Relaxed crystal structures

Lu2Si3O3N4 (P-421m), relaxed in r2SCAN:
{"group": "P-42_1m", "cell": {"a": 7.535, "c": 4.849}, "sites": [["Lu", "4e", 0.3291, 0.1709, 0.5042], ["Si", "2a", 0, 0, 0], ["Si", "4e", 0.1452, 0.3548, 0.9433], ["O", "2c", 0.5, 0, 0.1891], ["O", "4e", 0.1313, 0.3687, 0.2799], ["N", "8f", 0.0775, 0.1667, 0.7882]]}

Lu2Si4CN6 (P21/c), relaxed in r2SCAN:
{"group": "P2_1/c", "cell": {"a": 5.871, "b": 9.883, "c": 11.812, "beta": 120}, "sites": [["Lu", "4e", 0.3212, 0.5879, 0.5846], ["Lu", "4e", 0.3598, 0.9276, 0.5922], ["Si", "4e", -0.0043, 0.4775, 0.2483], ["Si", "4e", 0.1762, 0.2136, 0.4205], ["Si", "4e", 0.1364, 0.2242, 0.158], ["Si", "4e", 0.649, 0.2024, 0.1768], ["C", "4e", -0.0217, 0.2898, 0.2514], ["N", "4e", 0.2409, 0.0449, 0.401], ["N", "4e", 0.7011, 0.033, 0.2267], ["N", "4e", 0.0655, 0.0505, 0.135], ["N", "4e", 0.47, 0.2593, 0.2471], ["N", "4e", -0.0079, 0.2137, 0.4994], ["N", "4e", 0.4784, 0.2912, 0.5088]]}

LuSiO2N (C2/c), relaxed in r2SCAN:
{"group": "C2/c", "cell": {"a": 12.026, "b": 6.966, "c": 9.775, "beta": 113.33}, "sites": [["Lu", "8f", 0.0903, 0.237, 0.4982], ["Lu", "4c", 0.25, 0.25, 0], ["Si", "8f", 0.1221, 0.4582, 0.2432], ["Si", "4e", 0, 0.829, 0.25], ["O", "8f", 0.1257, 0.401, 0.0824], ["O", "8f", 0.2313, 0.3995, 0.402], ["O", "8f", 0.0559, 0.9453, 0.4079], ["N", "8f", 0.1189, 0.7018, 0.2453], ["N", "4e", 0, 0.3428, 0.25]]}

Ca2Lu2Si2O9 (P21/c), relaxed in r2SCAN:
{"group": "P2_1/c", "cell": {"a": 7.358, "b": 10.481, "c": 10.816, "beta": 109.3}, "sites": [["Ca", "4e", 0.5369, 0.0988, 0.8047], ["Ca", "4e", 0.0298, 0.09, 0.8165], ["Lu", "4e", 0.3354, 0.1157, 0.4354], ["Lu", "4e", 0.8381, 0.1138, 0.4185], ["Si", "4e", 0.2259, 0.1891, 0.1307], ["Si", "4e", 0.6594, 0.1861, 0.1241], ["O", "4e", 0.7795, 0.2351, 0.7539], ["O", "4e", 0.2466, 0.2393, 0.7686], ["O", "4e", 0.2015, 0.0386, 0.1428], ["O", "4e", 0.0842, 0.2522, 0.9978], ["O", "4e", 0.4319, 0.2255, 0.1053], ["O", "4e", 0.6689, 0.2365, 0.9859], ["O", "4e", 0.6964, 0.0368, 0.1574], ["O", "4e", 0.0798, 0.9985, 0.3944], ["O", "4e", 0.5625, 0.008, 0.391]]}

Ca2Lu3GaSi2O12 (I41/acd), relaxed in r2SCAN:
{"group": "I4_1/acd", "origin": 2, "cell": {"a": 12.522, "c": 12.494}, "sites": [["Ca", "16e", 0.1276, 0, 0.25], ["Lu", "8b", 0, 0.25, 0.125], ["Lu", "16c", 0, 0, 0], ["Ga", "8a", 0, 0.25, 0.375], ["Si", "16e", 0.3759, 0, 0.25], ["O", "32g", 0.042, 0.0546, 0.6625], ["O", "32g", 0.6624, 0.0449, 0.0547], ["O", "32g", 0.0589, 0.6603, 0.0216]]}

NaLiCa2Lu2Si2O8F4 (I41/acd), relaxed in r2SCAN:
{"group": "I4_1/acd", "origin": 2, "cell": {"a": 12.493, "c": 12.702}, "sites": [["Ca", "16e", 0.1252, 0, 0.25], ["Na", "8b", 0, 0.25, 0.125], ["Lu", "16c", 0, 0, 0], ["Li", "8a", 0, 0.25, 0.375], ["Si", "16e", 0.3774, 0, 0.25], ["O", "32g", 0.0397, 0.0448, 0.6605], ["O", "32g", 0.6611, 0.0448, 0.0517], ["F", "32g", 0.0642, 0.6589, 0.0243]]}

NaLiCa2Lu2Si2O8F4 (P21), relaxed in r2SCAN:
{"group": "P2_1", "cell": {"a": 11, "b": 9.652, "c": 5.003, "beta": 89.13}, "sites": [["Lu", "2a", 0.9104, 0.25, 0.9891], ["Lu", "2a", 0.4063, 0.2489, 0.5064], ["Ca", "2a", 0.6371, 0.4324, 0.9839], ["Ca", "2a", 0.1285, 0.4328, 0.519], ["Na", "2a", 0.6379, 0.0672, 0.9862], ["Li", "2a", 0.1431, 0.0482, 0.52], ["Si", "2a", 0.7275, 0.2523, 0.4185], ["Si", "2a", 0.2227, 0.2501, 0.0899], ["O", "2a", 0.7374, 0.252, 0.7408], ["O", "2a", 0.2359, 0.2535, 0.7673], ["O", "2a", 0.5871, 0.2558, 0.314], ["O", "2a", 0.0813, 0.2642, 0.1893], ["O", "2a", 0.7985, 0.1219, 0.2727], ["O", "2a", 0.7968, 0.385, 0.2731], ["O", "2a", 0.2856, 0.1164, 0.2392], ["O", "2a", 0.2937, 0.3789, 0.239], ["F", "2a", 0.9809, 0.092, 0.7206], ["F", "2a", 0.9526, 0.4284, 0.7434], ["F", "2a", 0.4654, 0.0849, 0.7622], ["F", "2a", 0.4667, 0.4165, 0.7532]]}

NaLiCa2Lu2Si2O8F4 (I41/acd), relaxed in PBE0:
{"group": "I4_1/acd", "origin": 2, "cell": {"a": 12.524, "c": 12.752}, "sites": [["Ca", "16e", 0.1252, 0, 0.25], ["Na", "8b", 0, 0.25, 0.125], ["Lu", "16c", 0, 0, 0], ["Li", "8a", 0, 0.25, 0.375], ["Si", "16e", 0.3774, 0, 0.25], ["O", "32g", 0.0397, 0.043, 0.6603], ["O", "32g", 0.6609, 0.0448, 0.0502], ["F", "32g", 0.0639, 0.6584, 0.0241]]}

NaLiCa2Lu2Si2O8F4 (Fdd2), relaxed in PBE0:
{"group": "Fdd2", "cell": {"a": 17.933, "b": 12.476, "c": 17.825}, "sites": [["Na", "16b", 0.9359, 0.1202, 0.0644], ["Li", "16b", 0.06, 0.1291, 0.1885], ["Ca", "16b", 0.0619, 0.6263, 0.1875], ["Ca", "8a", 0, 0, 0.8746], ["Ca", "8a", 0, 0, 0.3762], ["Lu", "16b", 0.8794, 0.8706, -0.0006], ["Lu", "16b", 0.3829, 0.8725, 0.0001], ["Si", "16b", 0.9361, 0.623, 0.0646], ["Si", "16b", 0.0008, 0.2507, 0.8697], ["O", "16b", 0.9212, 0.5382, 0.9955], ["O", "16b", 0.3696, 0.2123, 0.0499], ["O", "16b", 0.2298, 0.923, 0.3127], ["O", "16b", 0.3159, 0.3213, 0.8997], ["O", "16b", 0.2281, 0.9158, 0.6857], ["O", "16b", 0.2711, 0.4207, 0.0489], ["O", "16b", 0.9328, 0.3312, 0.8936], ["O", "16b", 0.5686, 0.8357, 0.851], ["F", "16b", 0.0783, 0.031, 0.2676], ["F", "16b", 0.1446, 0.7176, 0.706], ["F", "16b", 0.7894, 0.4354, 0.9343], ["F", "16b", 0.1921, 0.8215, 0.8431]]}
